Relaxed point defects in LaYSe3 (Cmcm)

Each is one defect in a periodic cell, named by the atoms that it adds and removes. Nearby atoms may have rearranged, and its site needn't be the most stable one. Unless it was free, the lattice is the bulk crystal's, which may come from another functional.

One Se vacancy (La10Se29Y10, charge +2), loosely relaxed in r2SCAN+rVV10:
49
Lattice="0 0 10.0635 -10.2391 -6.6335 0 10.2391 -6.6335 0" pbc="T T T"
Y 0.004 -13.261 0.011
Y -6.229 -6.623 0.001
Y 6.238 -6.623 0.001
Se -2.028 -1.911 0.632
Se 2.031 -1.913 0.635
Se -4.081 -8.488 0.67
Se 4.088 -8.488 0.67
Se 0.003 -12.075 2.506
Se -2.043 -5.563 2.5
Se 2.041 -5.557 2.499
Se -6.065 -5.528 2.527
Se 6.071 -5.528 2.526
La -4.059 -3.352 2.528
La -0.008 -3.413 2.5
La 4.066 -3.352 2.528
La -2.151 -10.087 2.655
La 2.157 -10.086 2.654
Se 0.003 -8.493 4.148
Se -2.06 -1.925 4.381
Se 2.062 -1.928 4.378
Se -4.086 -8.559 4.454
Se 4.092 -8.56 4.455
Y -6.111 -6.657 5.044
Y 6.115 -6.655 5.045
Y 0.003 -0.082 4.959
Y -2.036 -6.637 5.07
Y 2.042 -6.637 5.068
Se -2.061 -11.403 5.609
Se 2.068 -11.402 5.609
Se -4.073 -4.748 5.693
Se 0.004 -4.734 5.659
Se 4.078 -4.748 5.694
La 0.003 -10.1 7.362
La -4.061 -9.875 7.527
La 4.069 -9.874 7.528
La -2.033 -3.232 7.5
La 2.039 -3.233 7.503
Se 0.004 -1.079 7.529
Se -6.131 -7.763 7.561
Se -1.883 -7.847 7.607
Se 1.891 -7.846 7.607
Se 6.137 -7.762 7.56
Se 0.004 -4.807 9.434
Se -4.172 -4.655 9.408
Se 4.18 -4.656 9.408
Se -1.98 -11.263 9.476
Se 1.987 -11.265 9.474
Y -2.27 -6.467 9.983
Y 2.278 -6.468 9.984

One La vacancy (La9Se30Y10, charge -3), relaxed in r2SCAN+rVV10:
49
Lattice="0 0 10.0635 -10.2391 -6.6335 0 10.2391 -6.6335 0" pbc="T T T"
Y -6.143 -6.647 0.015
Y -2.015 -6.593 0.002
Y 2.017 -6.596 0.004
Y 6.146 -6.648 0.015
Y 0.001 -0.106 0.087
Se -0.002 -8.552 0.617
Se -4.103 -8.537 0.63
Se 4.104 -8.536 0.63
Se -2.096 -1.88 0.582
Se 2.097 -1.878 0.581
Se -0.001 -12.026 2.513
La -2.084 -9.909 2.515
La 2.08 -9.906 2.516
Se -1.979 -5.56 2.514
Se 1.977 -5.555 2.514
Se -6.119 -5.419 2.514
Se 6.116 -5.421 2.514
La -3.898 -3.405 2.512
La 3.899 -3.403 2.512
Se -0.002 -8.556 4.41
Se -4.104 -8.537 4.392
Se 4.104 -8.535 4.39
Se -2.1 -1.881 4.441
Se 2.1 -1.881 4.441
Y 0 -0.114 4.934
Y -6.145 -6.648 5.011
Y -2.016 -6.59 5.025
Y 2.015 -6.59 5.023
Y 6.145 -6.648 5.012
Se -2.04 -11.386 5.67
Se 2.042 -11.385 5.667
Se -4.082 -4.735 5.695
Se 4.081 -4.737 5.693
Se 0 -4.756 5.779
La 0.002 -9.982 7.539
La -4.085 -9.94 7.544
La 4.082 -9.935 7.541
Se -6.071 -7.755 7.544
Se -2.036 -7.838 7.544
Se 2.037 -7.834 7.543
Se 6.071 -7.754 7.543
La -2.04 -3.229 7.55
La 2.042 -3.231 7.549
Se 0.002 -1.073 7.543
Se 0.001 -4.759 9.312
Se -2.04 -11.39 9.417
Se 2.043 -11.391 9.418
Se -4.079 -4.737 9.396
Se 4.079 -4.74 9.398

One La vacancy (La9Se30Y10, charge -2, atomic moments summing to 0.6 μB), loosely relaxed in r2SCAN+rVV10:
49
Lattice="0 0 10.0635 -10.2391 -6.6335 0 10.2391 -6.6335 0" pbc="T T T"
Y -6.154 -6.643 0.023
Y -2.077 -6.638 0.023
Y 2.077 -6.638 0.024
Y 6.156 -6.643 0.023
Y 0 -0.098 0.087
Se -4.11 -8.543 0.643
Se 0 -8.541 0.616
Se 4.11 -8.542 0.642
Se -2.088 -1.899 0.552
Se 2.088 -1.897 0.552
Se -0.001 -12.041 2.514
La -2.076 -9.93 2.513
La 2.076 -9.931 2.513
Se -1.871 -5.508 2.512
Se 1.87 -5.506 2.512
Se -6.101 -5.423 2.515
Se 6.101 -5.422 2.514
La -3.886 -3.413 2.511
La 3.885 -3.411 2.511
Se -4.109 -8.543 4.377
Se 0 -8.546 4.409
Se 4.109 -8.543 4.377
Se -2.09 -1.901 4.473
Se 2.089 -1.901 4.475
Y 0 -0.106 4.936
Y -6.154 -6.645 5.005
Y -2.076 -6.633 5.001
Y 2.076 -6.633 5
Y 6.155 -6.645 5.004
Se -2.041 -11.383 5.661
Se 2.043 -11.385 5.66
Se -4.083 -4.731 5.683
Se 4.083 -4.732 5.682
Se 0 -4.828 6.018
La -4.063 -9.954 7.543
La 0.002 -9.989 7.538
La 4.06 -9.953 7.543
Se -2.032 -7.836 7.542
Se 2.033 -7.833 7.542
Se -5.995 -7.714 7.544
Se 5.993 -7.712 7.544
La -2.11 -3.113 7.548
La 2.111 -3.119 7.55
Se 0.003 -1.035 7.544
Se 0 -4.826 9.077
Se -2.04 -11.385 9.428
Se 2.042 -11.388 9.428
Se -4.08 -4.731 9.408
Se 4.081 -4.733 9.409

One Y vacancy (La10Se30Y9, charge -3), relaxed in r2SCAN+rVV10:
49
Lattice="0 0 10.0635 -10.2391 -6.6335 0 10.2391 -6.6335 0" pbc="T T T"
Se -0.001 -8.524 0.637
Se -2.135 -1.972 0.608
Se 2.135 -1.97 0.609
Se -4.111 -8.489 0.662
Se 4.11 -8.489 0.66
La 0 -3.172 2.304
Se -0.002 -12.189 2.432
La -2 -10.076 2.473
La 2.001 -10.078 2.474
Se -6.111 -5.495 2.521
Se 6.11 -5.493 2.521
Se -1.989 -5.44 2.512
Se 1.99 -5.439 2.511
La -4.079 -3.334 2.461
La 4.077 -3.332 2.461
Se -0.001 -8.521 4.328
Se -4.084 -8.531 4.363
Se 4.083 -8.529 4.366
Se -2.058 -1.897 4.363
Se 2.057 -1.896 4.363
Y -6.135 -6.636 5.028
Y -2.035 -6.635 5.029
Y 2.034 -6.634 5.028
Y 6.136 -6.635 5.029
Y -0.001 -0.002 5.028
Se -2.057 -11.373 5.695
Se 2.058 -11.376 5.693
Se 0 -4.751 5.729
Se -4.083 -4.739 5.693
Se 4.084 -4.74 5.691
Se -6.113 -7.776 7.536
Se -1.986 -7.832 7.545
Se 1.988 -7.828 7.545
Se 6.113 -7.777 7.536
La -4.079 -9.935 7.596
La 4.076 -9.935 7.595
La -1.999 -3.196 7.583
La 1.998 -3.195 7.584
Se -0.001 -1.081 7.623
La 0.003 -10.097 7.749
Se -2.131 -11.301 9.443
Se 2.134 -11.298 9.447
Se -4.11 -4.779 9.395
Se 4.109 -4.78 9.397
Se 0.001 -4.748 9.42
Y -6.26 -6.633 10.059
Y -2.086 -6.635 10.06
Y 2.085 -6.636 10.061
Y 6.261 -6.635 10.06

One Y vacancy (La10Se30Y9, charge -2, atomic moments summing to 0.7 μB), relaxed in r2SCAN+rVV10:
49
Lattice="0 0 10.0635 -10.2391 -6.6335 0 10.2391 -6.6335 0" pbc="T T T"
Se -0.001 -8.529 0.63
Se -2.128 -1.958 0.621
Se 2.126 -1.954 0.621
Se -4.107 -8.497 0.659
Se 4.107 -8.497 0.658
La 0.001 -3.185 2.303
Se -0.001 -12.202 2.424
La -2.003 -10.059 2.476
La 2.003 -10.06 2.473
Se -6.128 -5.496 2.52
Se 6.125 -5.494 2.52
Se -1.988 -5.449 2.512
Se 1.989 -5.448 2.511
La -4.077 -3.345 2.462
La 4.076 -3.341 2.461
Se 0 -8.526 4.33
Se -4.084 -8.533 4.364
Se 4.083 -8.533 4.363
Se -2.051 -1.896 4.358
Se 2.05 -1.896 4.359
Y -6.132 -6.635 5.029
Y -2.035 -6.635 5.029
Y 2.035 -6.634 5.029
Y 6.132 -6.634 5.029
Y 0 -0.002 5.028
Se -2.049 -11.374 5.699
Se 2.049 -11.375 5.697
Se -4.083 -4.736 5.694
Se 0 -4.745 5.727
Se 4.084 -4.736 5.694
Se -6.126 -7.776 7.537
Se -1.988 -7.823 7.546
Se 1.988 -7.821 7.546
Se 6.127 -7.776 7.537
La -4.075 -9.929 7.597
La 4.074 -9.926 7.592
La -2 -3.211 7.583
La 2.001 -3.211 7.583
Se 0.001 -1.066 7.634
La 0.001 -10.085 7.75
Se -2.124 -11.316 9.435
Se 2.127 -11.313 9.434
Se -4.107 -4.772 9.395
Se 4.106 -4.772 9.399
Se 0.001 -4.742 9.427
Y -6.244 -6.634 10.06
Y -2.083 -6.635 10.06
Y 2.082 -6.635 10.06
Y 6.244 -6.634 10.06

One interstitial Se atom (La10Se31Y10, charge -2), loosely relaxed in r2SCAN+rVV10:
51
Lattice="0 0 10.0635 -10.2391 -6.6335 0 10.2391 -6.6335 0" pbc="T T T"
Y 2.203 -6.658 0.161
Y 5.99 -6.656 0.164
Se 4.095 -8.883 0.259
Se -4.07 -8.493 0.618
Se 0.094 -8.496 0.583
Se -2.142 -1.863 0.588
Se 2.023 -1.859 0.619
Se 0.038 -12.061 2.49
La 2.118 -9.987 2.495
La -1.913 -9.695 2.476
Se 4.095 -6.83 2.495
Se -6.142 -5.517 2.489
Se -2.082 -5.425 2.489
Se 1.549 -5.227 2.5
Se 6.638 -5.224 2.504
La 4.094 -3.644 2.497
La -4.163 -3.354 2.495
La -0.132 -3.058 2.481
Se -4.07 -8.502 4.352
Se 0.091 -8.507 4.39
Se -2.139 -1.873 4.393
Se 2.023 -1.868 4.354
Se 4.095 -8.88 4.731
Y 2.198 -6.658 4.83
Y 5.993 -6.659 4.832
Y -0.048 -13.217 5.024
Y -6.142 -6.692 5.004
Y -2 -6.585 5.023
Se 4.096 -4.687 5.637
Se 2.019 -11.436 5.684
Se -2.036 -11.348 5.687
Se -4.065 -4.8 5.685
Se -0.009 -4.716 5.681
La -4.051 -9.97 7.528
La 0.043 -9.874 7.521
La 4.092 -9.94 7.525
Se -6.142 -7.844 7.519
Se -2.04 -7.798 7.519
Se 2.053 -7.659 7.526
Se 6.14 -7.664 7.528
La 2.003 -3.336 7.526
La -2.084 -3.241 7.522
Se -0.005 -1.162 7.52
Se 2.02 -11.439 9.347
Se -4.067 -4.801 9.346
Se -2.043 -11.336 9.386
Se -0.003 -4.705 9.384
Se 4.096 -4.687 9.42
Y -0.048 -13.212 10.017
Y -6.143 -6.688 10.034
Y -2 -6.577 10.014

One interstitial Se atom (La10Se31Y10, charge -1, atomic moments summing to 0.6 μB), loosely relaxed in r2SCAN+rVV10:
51
Lattice="0 0 10.0635 -10.2391 -6.6335 0 10.2391 -6.6335 0" pbc="T T T"
Y 2.132 -6.638 0.071
Y 6.064 -6.637 0.062
Se 4.1 -8.798 0.253
Se -4.074 -8.488 0.612
Se 0.069 -8.497 0.587
Se -2.116 -1.862 0.582
Se 2.029 -1.854 0.61
Se 0.007 -12.073 2.485
La 2.104 -9.997 2.458
La -1.935 -9.757 2.486
Se -6.141 -5.53 2.486
Se -2.049 -5.436 2.486
Se 1.723 -5.201 2.467
Se 6.461 -5.209 2.464
La -4.144 -3.367 2.455
La 4.095 -3.386 2.493
La -0.112 -3.111 2.484
Se 4.077 -7.112 2.804
Se -4.075 -8.486 4.355
Se 0.083 -8.508 4.374
Se -2.133 -1.87 4.37
Se 2.028 -1.851 4.355
Se 4.102 -9.009 4.677
Y 2.158 -6.64 4.874
Y 6.025 -6.64 4.869
Y -0.057 -13.221 5.017
Y -6.142 -6.651 5.026
Y -1.992 -6.588 5.017
Se 0.013 -4.708 5.649
Se 2.012 -11.435 5.72
Se -2.059 -11.341 5.65
Se -4.058 -4.8 5.722
Se 4.094 -4.682 5.655
La -4.068 -9.954 7.52
La 0.023 -9.876 7.513
Se -6.142 -7.832 7.523
Se -2.05 -7.79 7.516
Se 2.058 -7.686 7.505
Se 6.136 -7.689 7.501
La 2.02 -3.319 7.521
La -2.063 -3.244 7.512
Se 0.005 -1.154 7.515
La 4.093 -9.946 7.57
Se 2.021 -11.406 9.382
Se -2.048 -11.346 9.371
Se -4.065 -4.77 9.38
Se 0.005 -4.715 9.374
Se 4.096 -4.709 9.458
Y -0.038 -13.22 10.015
Y -6.141 -6.658 10.022
Y -2.007 -6.588 10.018

One interstitial La atom (La11Se30Y10, charge +3), loosely relaxed in r2SCAN+rVV10:
51
Lattice="0 0 10.0635 -10.2391 -6.6335 0 10.2391 -6.6335 0" pbc="T T T"
Se 4.095 -8.655 0.496
Se -4.092 -8.534 0.586
Se 0.013 -8.524 0.586
Se -2.061 -1.892 0.588
Se 2.044 -1.899 0.585
Se -0.082 -12.142 2.484
La 2.005 -10.154 2.49
La -1.959 -9.787 2.483
La 4.097 -6.689 2.464
Se -6.144 -5.589 2.485
Se -1.963 -5.508 2.483
Se 1.7 -5.404 2.492
Se 6.492 -5.402 2.492
La -4.053 -3.522 2.488
La -0.084 -3.153 2.479
La 4.095 -3.09 2.488
Se -4.089 -8.533 4.378
Se 0.019 -8.524 4.381
Se -2.065 -1.892 4.378
Se 2.04 -1.9 4.38
Se 4.095 -8.64 4.463
Y 0.031 -13.245 5.015
Y -6.144 -6.633 5.025
Y -2.079 -6.611 5.016
Y 1.838 -6.582 5.166
Y 6.356 -6.581 5.165
Se 4.096 -4.809 5.478
Se 2.048 -11.365 5.619
Se -4.097 -4.73 5.619
Se -1.995 -11.306 5.685
Se -0.051 -4.671 5.68
La 4.094 -10.074 7.514
La -4.072 -9.865 7.519
La 0.021 -9.894 7.516
Se 2.16 -7.853 7.515
Se 6.029 -7.853 7.513
Se -6.143 -7.794 7.514
Se -2.037 -7.776 7.514
La -2.067 -3.26 7.515
La 2.024 -3.231 7.517
Se -0.01 -1.14 7.514
Se 2.052 -11.367 9.409
Se -1.992 -11.308 9.353
Se -4.101 -4.733 9.407
Se -0.054 -4.674 9.354
Se 4.097 -4.821 9.583
Y 1.827 -6.587 9.866
Y 6.365 -6.588 9.864
Y -10.203 -6.611 10.014
Y -6.144 -6.633 10.006
Y -2.085 -6.61 10.012

Se in place of one La atom (La9Se31Y10, charge +1), relaxed in r2SCAN+rVV10:
50
Lattice="0 0 10.0635 -10.2391 -6.6335 0 10.2391 -6.6335 0" pbc="T T T"
Y -6.154 -6.592 0.008
Y 6.166 -6.593 0.009
Y 0.006 -0.104 0.09
Se -2.099 -1.897 0.544
Se 2.109 -1.895 0.543
Se 0.005 -8.461 0.625
Se -4.062 -8.473 0.669
Se 4.075 -8.475 0.669
Se 0.006 -12.059 2.503
La -2.051 -9.974 2.498
La 2.064 -9.974 2.499
Se -6.025 -5.41 2.509
Se -1.864 -5.448 2.485
Se 1.875 -5.443 2.485
Se 6.036 -5.406 2.509
La -4.002 -3.241 2.481
La 4.014 -3.235 2.478
Se 0.004 -4.148 3.264
Se -4.093 -8.504 4.327
Se 0.005 -8.453 4.343
Se 4.104 -8.504 4.328
Se -2.08 -1.924 4.468
Se 2.091 -1.922 4.468
Y 0.005 -0.08 4.924
Y -6.145 -6.6 5.004
Y 6.159 -6.601 5.002
Y -2.118 -6.683 5.065
Y 2.129 -6.684 5.063
Se -2.037 -11.367 5.619
Se 2.049 -11.368 5.619
Se -4.056 -4.707 5.668
Se 4.068 -4.71 5.666
Se 0.005 -4.843 6.217
La 0.006 -10.092 7.538
La -4.071 -10.001 7.531
La 4.078 -9.995 7.53
Se -2.006 -7.918 7.5
Se 2.015 -7.913 7.5
Se -5.904 -7.663 7.534
Se 5.915 -7.66 7.533
Se 0.006 -0.982 7.535
La -2.173 -2.989 7.571
La 2.184 -2.99 7.569
Se 0.007 -4.869 8.774
Se -2.039 -11.358 9.449
Se 2.05 -11.358 9.449
Se -4.05 -4.699 9.435
Se 4.06 -4.702 9.434
Y -2.085 -6.698 9.919
Y 2.096 -6.699 9.921

Se in place of one La atom (La9Se31Y10, charge -1), relaxed in r2SCAN+rVV10:
50
Lattice="0 0 10.0635 -10.2391 -6.6335 0 10.2391 -6.6335 0" pbc="T T T"
Y -0.001 -0.125 0.071
Se -2.133 -1.876 0.554
Se 2.128 -1.877 0.564
Se -4.062 -8.488 0.675
Se -0.002 -8.533 0.67
Se 4.056 -8.49 0.666
Se -0.001 -12.093 2.507
La -2.074 -9.999 2.518
La 2.068 -9.996 2.513
Se -6.025 -5.427 2.512
Se -1.84 -5.382 2.521
Se 1.832 -5.379 2.517
Se 6.016 -5.427 2.506
La -4.016 -3.228 2.496
La 4.011 -3.227 2.507
Se -0.004 -3.877 2.565
Se -4.062 -8.48 4.339
Se 4.055 -8.481 4.331
Se -0.002 -8.536 4.364
Se -2.13 -1.878 4.436
Se 2.127 -1.878 4.444
Y -0.001 -0.126 4.939
Y -6.131 -6.615 5.03
Y 6.127 -6.619 5.021
Y -2.01 -6.632 5.113
Y 2.007 -6.632 5.109
Se -2.046 -11.386 5.642
Se 2.043 -11.381 5.647
Se -4.07 -4.722 5.683
Se 4.068 -4.722 5.676
Se -0.002 -4.849 5.878
La -4.092 -9.981 7.545
La -0.005 -10.049 7.539
Se -2.031 -7.893 7.549
Se 2.026 -7.895 7.546
Se -6.037 -7.77 7.539
Se 6.034 -7.766 7.531
Se -0.002 -1.073 7.536
La 4.092 -9.977 7.551
La -2.054 -3.214 7.557
La 2.047 -3.217 7.552
Se -0.004 -4.831 9.27
Se -2.044 -11.391 9.436
Se 2.041 -11.389 9.435
Se -4.067 -4.729 9.415
Se 4.063 -4.728 9.407
Y -2.004 -6.634 9.988
Y 1.999 -6.632 9.983
Y 6.124 -6.618 10.049
Y -6.13 -6.62 10.056

Se in place of one La atom (La9Se31Y10, charge -3), loosely relaxed in r2SCAN+rVV10:
50
Lattice="0 0 10.0635 -10.2391 -6.6335 0 10.2391 -6.6335 0" pbc="T T T"
Y -6.115 -6.604 0.024
Y 6.181 -6.613 0.029
Y 0.032 -0.05 0.108
Se -4.138 -8.598 0.543
Se 0.031 -8.498 0.573
Se 4.155 -8.525 0.607
Se -2.066 -1.826 0.583
Se 2.122 -1.835 0.598
Se -2.806 -6.404 2.326
Se 0.01 -11.925 2.511
La -2.078 -9.797 2.513
La 2.101 -9.809 2.503
Se 2.16 -5.651 2.515
Se -6.188 -5.356 2.52
Se 6.173 -5.362 2.513
La 3.931 -3.378 2.519
La -3.853 -3.42 2.566
Se -1.215 -4.705 2.85
Se 0.033 -8.476 4.383
Se 4.155 -8.515 4.407
Se 2.115 -1.848 4.437
Se -4.128 -8.592 4.499
Se -2.061 -1.794 4.483
Y 0.044 -0.041 4.922
Y -6.121 -6.629 5.006
Y 6.172 -6.596 5.004
Y -1.937 -6.474 4.952
Y 2.073 -6.556 5.068
Se -1.999 -11.34 5.666
Se 2.08 -11.336 5.667
Se -4.036 -4.698 5.661
Se 4.104 -4.704 5.706
Se 0.127 -4.713 5.915
Se -2.01 -7.824 7.434
La 0.039 -9.985 7.537
La -4.067 -9.929 7.515
La 4.129 -9.911 7.532
Se 2.069 -7.84 7.543
Se 6.092 -7.698 7.544
Se 0.053 -0.985 7.549
Se -6.023 -7.686 7.55
La 2.095 -3.154 7.585
La -1.99 -3.129 7.562
Se -2.012 -11.347 9.407
Se 2.08 -11.349 9.414
Se -4.015 -4.707 9.372
Se 0.066 -4.691 9.38
Se 4.11 -4.71 9.386
Y -1.892 -6.582 9.847
Y 2.091 -6.569 10.036

Se in place of one La atom (La9Se31Y10, charge -5), relaxed in r2SCAN+rVV10:
50
Lattice="0 0 10.0635 -10.2391 -6.6335 0 10.2391 -6.6335 0" pbc="T T T"
Y 6.099 -6.614 0.037
Se 2.39 -1.929 0.123
Y 0.068 -0.403 0.37
Se -2.295 -1.938 0.477
Se -0.02 -8.568 0.61
Se 4.075 -8.57 0.609
Se -4.088 -8.528 0.604
Se -0.072 -11.872 2.515
La -2.182 -9.866 2.514
La 2.041 -9.857 2.519
Se 1.975 -5.738 2.517
Se -2.046 -5.621 2.514
Se -6.181 -5.458 2.515
Se 5.921 -5.309 2.508
La -3.944 -3.433 2.513
La 3.504 -3.281 2.509
Se 0.458 -2.138 2.52
Se -0.019 -8.573 4.42
Se 4.078 -8.57 4.409
Se -4.085 -8.531 4.423
Se -2.3 -1.93 4.534
Y 0.076 -0.408 4.655
Se 2.41 -1.924 4.906
Y 6.104 -6.606 4.985
Y -6.022 -6.578 5.066
Y -1.994 -6.609 5.056
Y 2.003 -6.622 5.076
Se -2.047 -11.456 5.625
Se 2.061 -11.431 5.636
Se 4.051 -4.788 5.727
Se -4.027 -4.706 5.725
Se 0 -4.761 5.77
La -0.003 -10.224 7.535
La -4.032 -9.997 7.543
La 4.06 -9.95 7.54
Se -1.94 -7.938 7.544
Se 1.955 -7.947 7.545
Se -5.809 -7.706 7.549
Se 5.989 -7.721 7.539
La 2.109 -3.169 7.541
La -2.025 -3.132 7.542
Se -0.017 -0.995 7.542
Se 0.003 -4.765 9.317
Se 4.05 -4.789 9.352
Se -4.03 -4.71 9.363
Se -2.042 -11.461 9.464
Se 2.052 -11.435 9.455
Y -6.033 -6.578 10.027
Y -1.997 -6.611 10.034
Y 1.995 -6.623 10.019

Se in place of one La atom (La9Se31Y10, charge -2, atomic moments summing to 0.7 μB), loosely relaxed in r2SCAN+rVV10:
50
Lattice="0 0 10.0635 -10.2391 -6.6335 0 10.2391 -6.6335 0" pbc="T T T"
Y -6.123 -6.592 0.024
Y 6.192 -6.601 0.042
Y 0.028 -0.049 0.112
Se -4.119 -8.55 0.574
Se 0.041 -8.472 0.577
Se 4.166 -8.527 0.614
Se -2.063 -1.847 0.568
Se 2.116 -1.849 0.567
Se -2.762 -6.382 2.365
Se 0.007 -11.938 2.512
La -2.069 -9.803 2.51
La 2.099 -9.839 2.496
Se 2.137 -5.614 2.498
Se -6.168 -5.371 2.523
Se 6.164 -5.352 2.515
La 3.94 -3.362 2.519
La -3.839 -3.435 2.57
Se -1.138 -4.706 2.868
Se 0.033 -8.475 4.384
Se 4.162 -8.52 4.39
Se -4.133 -8.595 4.499
Se 2.099 -1.872 4.473
Se -2.07 -1.801 4.513
Y 0.035 -0.036 4.922
Y -6.134 -6.626 5.01
Y 2.118 -6.607 5.028
Y 6.172 -6.586 4.996
Y -1.989 -6.544 5.001
Se -2 -11.339 5.657
Se 2.079 -11.337 5.663
Se -4.038 -4.698 5.657
Se 4.085 -4.705 5.696
Se 0.049 -4.772 6.03
La -4.057 -9.967 7.511
La 0.036 -10.005 7.54
La 4.115 -9.913 7.531
Se -2.014 -7.858 7.456
Se 2.055 -7.837 7.528
Se 6.031 -7.65 7.547
Se -5.962 -7.666 7.553
La 2.147 -3.06 7.565
La -2.068 -3.038 7.558
Se 0.046 -0.963 7.55
Se 0.07 -4.735 9.148
Se -2.01 -11.339 9.424
Se 2.079 -11.343 9.424
Se -4.011 -4.699 9.383
Se 4.117 -4.689 9.396
Y -1.923 -6.599 9.855
Y 2.151 -6.604 10.034

Se in place of one La atom (La9Se31Y10, charge -4, atomic moments summing to 0.7 μB), relaxed in r2SCAN+rVV10:
50
Lattice="0 0 10.0635 -10.2391 -6.6335 0 10.2391 -6.6335 0" pbc="T T T"
Y 0.007 -0.336 0.322
Se -2.31 -1.957 0.406
Se 2.323 -1.955 0.41
Se -4.074 -8.55 0.611
Se 0.005 -8.547 0.607
Se 4.082 -8.55 0.61
Se 0.004 -11.867 2.519
La -2.076 -9.844 2.516
La 2.085 -9.844 2.515
Se -2.031 -5.635 2.513
Se 2.039 -5.63 2.513
Se -6.137 -5.421 2.51
Se 6.146 -5.422 2.51
La -3.917 -3.432 2.509
La 3.927 -3.431 2.51
Se 0.005 -2.111 2.54
Se -4.072 -8.55 4.408
Se 0.005 -8.553 4.422
Se 4.081 -8.551 4.407
Se -2.322 -1.954 4.609
Se 2.335 -1.952 4.609
Y 0.007 -0.334 4.719
Y -6.081 -6.611 5.028
Y 6.095 -6.611 5.027
Y -1.996 -6.599 5.054
Y 2.009 -6.598 5.054
Se -2.033 -11.446 5.646
Se 2.045 -11.444 5.649
Se -4.057 -4.751 5.719
Se 4.07 -4.75 5.721
Se 0.005 -4.745 5.768
La 0.004 -10.157 7.539
La -4.036 -9.97 7.543
La 4.054 -9.972 7.543
Se -1.972 -7.907 7.542
Se 1.986 -7.911 7.542
Se -5.972 -7.748 7.541
Se 5.983 -7.746 7.54
La -2.054 -3.175 7.543
La 2.059 -3.176 7.543
Se 0.002 -1.032 7.546
Se 0.004 -4.75 9.317
Se -2.027 -11.451 9.445
Se 2.039 -11.45 9.442
Se -4.058 -4.754 9.368
Se 4.071 -4.752 9.366
Y -1.995 -6.601 10.033
Y 2.007 -6.6 10.034
Y -6.083 -6.617 10.055
Y 6.096 -6.617 10.055

Se in place of one Y atom (La10Se31Y9, charge +1), relaxed in r2SCAN+rVV10:
50
Lattice="0 0 10.0635 -10.2391 -6.6335 0 10.2391 -6.6335 0" pbc="T T T"
Y -6.109 -6.637 0.008
Y -2.036 -6.639 0.007
Y 2.031 -6.641 0.007
Y 6.099 -6.633 0.005
Se -1.949 -1.835 0.523
Se 1.947 -1.842 0.53
Se -4.084 -8.582 0.635
Se 4.084 -8.583 0.637
Se -0.004 -8.533 0.652
Se -0.004 -12.259 2.426
La -2.035 -10.026 2.511
La 2.029 -10.027 2.506
Se -6.131 -5.509 2.53
Se -2.045 -5.468 2.524
Se 2.042 -5.467 2.523
Se 6.124 -5.506 2.527
La -0.001 -3.336 2.517
La -4.111 -3.375 2.585
La 4.105 -3.368 2.578
Se -0.003 -8.551 4.375
Se 4.085 -8.551 4.391
Se -4.091 -8.549 4.395
Se -2.041 -1.9 4.409
Se 2.034 -1.901 4.412
Y -0.003 -13.261 5.036
Y -6.135 -6.643 5.046
Y -2.038 -6.647 5.039
Y 2.033 -6.648 5.037
Y 6.128 -6.643 5.043
Se -2.044 -11.378 5.67
Se 2.039 -11.378 5.669
Se -4.093 -4.737 5.693
Se -0.001 -4.734 5.688
Se 4.086 -4.736 5.688
La -4.103 -9.919 7.522
La 4.094 -9.917 7.529
La 0 -9.951 7.578
Se -6.128 -7.783 7.558
Se -2.045 -7.814 7.557
Se 2.04 -7.811 7.556
Se 6.124 -7.783 7.556
La -2.035 -3.268 7.554
La 2.03 -3.265 7.554
Se -0.003 -1.035 7.65
Se -0.002 -4.753 9.417
Se 4.071 -4.692 9.449
Se -1.972 -11.438 9.533
Se 1.974 -11.435 9.53
Se -4.077 -4.686 9.457
Se -0.012 -0.037 10.06

Se in place of one Y atom (La10Se31Y9, charge -1), relaxed in r2SCAN+rVV10:
50
Lattice="0 0 10.0635 -10.2391 -6.6335 0 10.2391 -6.6335 0" pbc="T T T"
Se -2.169 -2.042 0.537
Se 2.164 -2.043 0.538
Se -0.004 -8.489 0.578
Se -4.144 -8.448 0.636
Se 4.141 -8.449 0.638
Se -0.009 -0.719 1.091
La -2.081 -9.909 2.378
La 2.074 -9.911 2.379
Se -6.18 -5.479 2.51
Se -2.078 -5.519 2.486
Se 2.074 -5.517 2.485
Se 6.176 -5.48 2.512
La -0.003 -3.407 2.527
Se -0.005 -12.031 2.624
La -4.114 -3.367 2.56
La 4.113 -3.367 2.559
Se -0.002 -8.55 4.264
Se -4.105 -8.532 4.373
Se 4.1 -8.532 4.372
Se -2.056 -1.891 4.358
Se 2.05 -1.891 4.356
Y -2.041 -6.677 5.004
Y 2.037 -6.676 5.003
Y -6.161 -6.602 5.031
Y 6.156 -6.602 5.033
Y -0.003 -0.055 5.174
Se -0.002 -4.751 5.605
Se -2.04 -11.375 5.717
Se 2.035 -11.375 5.716
Se -4.088 -4.747 5.652
Se 4.083 -4.746 5.653
Se -6.13 -7.762 7.53
Se -1.983 -7.827 7.514
Se 1.978 -7.827 7.513
Se 6.125 -7.762 7.531
La -2.02 -3.222 7.459
La 2.014 -3.223 7.462
La -4.073 -9.908 7.572
La 4.069 -9.907 7.569
Se -0.002 -1.134 7.671
La -0.004 -10.098 7.761
Se -4.079 -4.688 9.393
Se -0.002 -4.738 9.358
Se 4.074 -4.69 9.393
Se -2.133 -11.286 9.484
Se 2.13 -11.285 9.482
Y -6.182 -6.558 10.026
Y -2.067 -6.595 9.988
Y 2.061 -6.598 9.989
Y 6.175 -6.554 10.027
